Relaxed structures: R-3m Sr3V2O8(01-12) on Pnma GdGaO3(001)

1 cell of Sr3V2O8(01-12) on 1 of GdGaO3(001), with [2-1-10] along [100]; the film is strained by +1.8% and −0.9% in the plane and −0.4% along its normal. The learned potential PET-MAD placed the film on the substrate, for up to three pairs of terminations. DFT then relaxed up to 6 Å on each side of the interface, with the rest of the substrate held and the rest of the film rigid, and the same atoms of each slab alone.

The interface (14 Ga, 14 Gd, 82 O, 15 Sr and 10 V atoms), relaxed in r2SCAN+rVV10:
135
Lattice="5.5285 0 0 0 7.5784 0 0 0 53.76" pbc="T T F"
O 1.831 0.176 6.725
O 1.833 3.613 6.721
O 0.12 5.685 7.14
Gd 2.924 1.897 7.495
Gd 2.43 5.685 7.53
Ga 0.165 3.82 7.625
Ga 0.165 7.55 7.628
O 5.217 1.896 7.809
O 3.902 4.176 8.575
O 3.904 7.19 8.576
O 1.075 4.144 9.286
O 1.078 7.218 9.284
O 2.538 1.894 9.638
Gd 5.154 5.683 10.063
Ga 2.778 3.797 10.184
Ga 2.779 7.571 10.184
Gd 0.343 1.895 10.294
O 2.974 5.684 10.745
O 4.409 0.439 11.24
O 4.408 3.35 11.241
O 1.659 0.392 11.776
O 1.659 3.397 11.776
O 0.166 5.684 12.296
Gd 3.112 1.895 12.735
Ga 0 0 12.823
Ga 0 3.789 12.823
Gd 2.416 5.684 12.911
O 5.362 1.895 13.35
O 3.869 4.181 13.87
O 3.869 7.186 13.87
O 1.105 4.181 14.418
O 1.105 7.186 14.418
O 2.598 1.895 14.938
Gd 5.181 5.684 15.377
Ga 2.764 0 15.466
Ga 2.764 3.789 15.466
Gd 0.348 1.895 15.554
O 2.93 5.684 15.993
O 4.423 0.392 16.513
O 4.423 3.397 16.513
O 1.659 0.392 17.061
O 1.659 3.397 17.061
O 0.166 5.684 17.581
Gd 3.112 1.895 18.02
Ga 0 0 18.108
Ga 0 3.789 18.108
Gd 2.416 5.684 18.197
O 5.362 1.895 18.636
O 3.858 4.173 19.119
O 3.86 7.195 19.118
O 1.119 4.161 19.715
O 1.118 7.203 19.715
O 2.575 1.89 20.246
Gd 5.164 5.68 20.625
Ga 2.769 0.024 20.756
Gd 0.355 1.886 20.831
Ga 2.755 3.762 20.762
O 2.907 5.687 21.213
O 4.484 0.278 21.628
O 4.468 3.495 21.61
O 1.67 0.359 22.493
O 1.669 3.41 22.492
O 0.207 5.649 22.972
Ga 5.342 3.731 23.247
Ga 5.394 0.042 23.267
Gd 2.474 5.688 23.392
Gd 2.943 1.879 23.827
O 5.287 1.905 23.833
O 3.889 7.288 24.33
O 3.812 4.074 24.351
O 1.498 6.442 25.423
O 2.245 1.587 25.985
Sr 4.655 5.688 26.003
V 1.842 0.039 26.628
O 0.335 4.073 27.437
O 3.198 4.306 27.531
O 0.456 0.05 27.626
Sr 4.341 2.049 27.647
O 3.154 7.212 27.645
V 1.755 4.024 28.376
O 1.918 2.507 29.148
Sr 4.494 5.788 29.372
O 1.63 5.28 29.546
O 4.488 0.82 29.884
Sr 1.7 0.27 30.086
O 4.511 3.592 30.381
V 4.472 2.053 31.084
O 0.331 6.315 31.701
O 3.085 6.314 31.701
Sr 1.71 4.095 31.883
O 0.332 1.878 32.075
O 3.084 1.876 32.074
V 4.472 6.142 32.694
O 4.472 4.626 33.453
Sr 1.708 0.354 33.661
O 4.47 7.36 33.893
O 1.709 2.967 34.219
Sr 4.473 2.394 34.457
O 1.706 5.702 34.673
V 1.708 4.181 35.422
O 0.321 0.864 36.039
O 3.095 0.865 36.039
Sr 4.474 6.223 36.221
O 0.32 4.004 36.413
O 3.096 4.006 36.413
V 1.708 0.692 37.033
O 1.708 6.753 37.791
Sr 4.473 2.482 37.999
O 1.706 1.909 38.231
O 4.473 5.095 38.557
Sr 1.708 4.521 38.795
O 4.47 0.251 39.011
V 4.472 6.308 39.76
O 0.331 2.993 40.377
O 3.085 2.992 40.377
Sr 1.71 0.772 40.559
O 0.332 6.134 40.752
O 3.084 6.131 40.751
V 4.472 2.819 41.371
O 4.501 1.289 42.09
Sr 1.726 4.599 42.357
O 4.407 4.061 42.557
O 1.887 7.197 42.921
Sr 4.506 6.656 43.085
O 1.644 2.354 43.373
V 1.767 0.829 44.135
O 0.456 5.184 44.575
Sr 4.7 2.849 44.761
O 0.298 0.539 44.953
O 3.183 0.701 45.087
O 3.228 4.9 45.288
V 1.566 4.805 45.866
O 1.07 3.28 46.339
Sr 4.517 6.66 46.442
O 1.284 5.948 47.082

The strained slab of R-3m Sr3V2O8(01-12) alone (40 O, 15 Sr and 10 V atoms), relaxed in r2SCAN+rVV10:
65
Lattice="5.5285 0 0 0 7.5784 0 0 0 35.84" pbc="T T F"
O 2.124 6.498 7.068
Sr 4.397 5.766 7.697
O 2.307 1.582 7.824
V 1.827 0.051 8.29
O 0.163 7.521 8.861
O 0.208 4.153 9.058
O 3.099 4.309 9.2
Sr 4.232 2.003 9.4
O 2.934 7.249 9.582
V 1.624 4.027 10.014
O 1.738 2.503 10.786
Sr 4.413 5.764 11.059
O 1.505 5.239 11.225
O 4.513 0.784 11.594
Sr 1.67 0.251 11.792
O 4.421 3.552 12.057
V 4.448 2.025 12.781
O 0.306 6.287 13.399
O 3.06 6.286 13.398
Sr 1.686 4.067 13.581
O 3.06 1.848 13.772
O 0.308 1.85 13.773
V 4.448 6.114 14.392
O 4.448 4.598 15.15
Sr 1.684 0.326 15.358
O 4.446 7.331 15.59
O 1.684 2.939 15.916
Sr 4.448 2.365 16.155
O 1.681 5.674 16.371
V 1.684 4.152 17.119
O 0.296 0.836 17.736
O 3.071 0.837 17.737
Sr 4.45 6.195 17.919
O 0.295 3.975 18.11
O 3.072 3.978 18.111
V 1.683 0.663 18.73
O 1.684 6.725 19.488
Sr 4.448 2.454 19.697
O 1.682 1.881 19.928
O 4.448 5.066 20.255
Sr 1.684 4.493 20.493
O 4.445 0.223 20.709
V 4.448 6.28 21.457
O 0.306 2.965 22.075
O 3.06 2.964 22.075
Sr 1.686 0.744 22.257
O 0.308 6.106 22.449
O 3.06 6.103 22.448
V 4.448 2.791 23.068
O 4.476 1.261 23.787
Sr 1.701 4.571 24.055
O 4.383 4.033 24.254
O 1.862 7.169 24.619
Sr 4.482 6.627 24.783
O 1.619 2.326 25.071
V 1.742 0.8 25.833
O 0.432 5.156 26.272
Sr 4.676 2.821 26.458
O 0.273 0.511 26.65
O 3.159 0.673 26.785
O 3.204 4.872 26.985
V 1.542 4.777 27.564
O 1.046 3.252 28.036
Sr 4.493 6.632 28.139
O 1.259 5.92 28.779
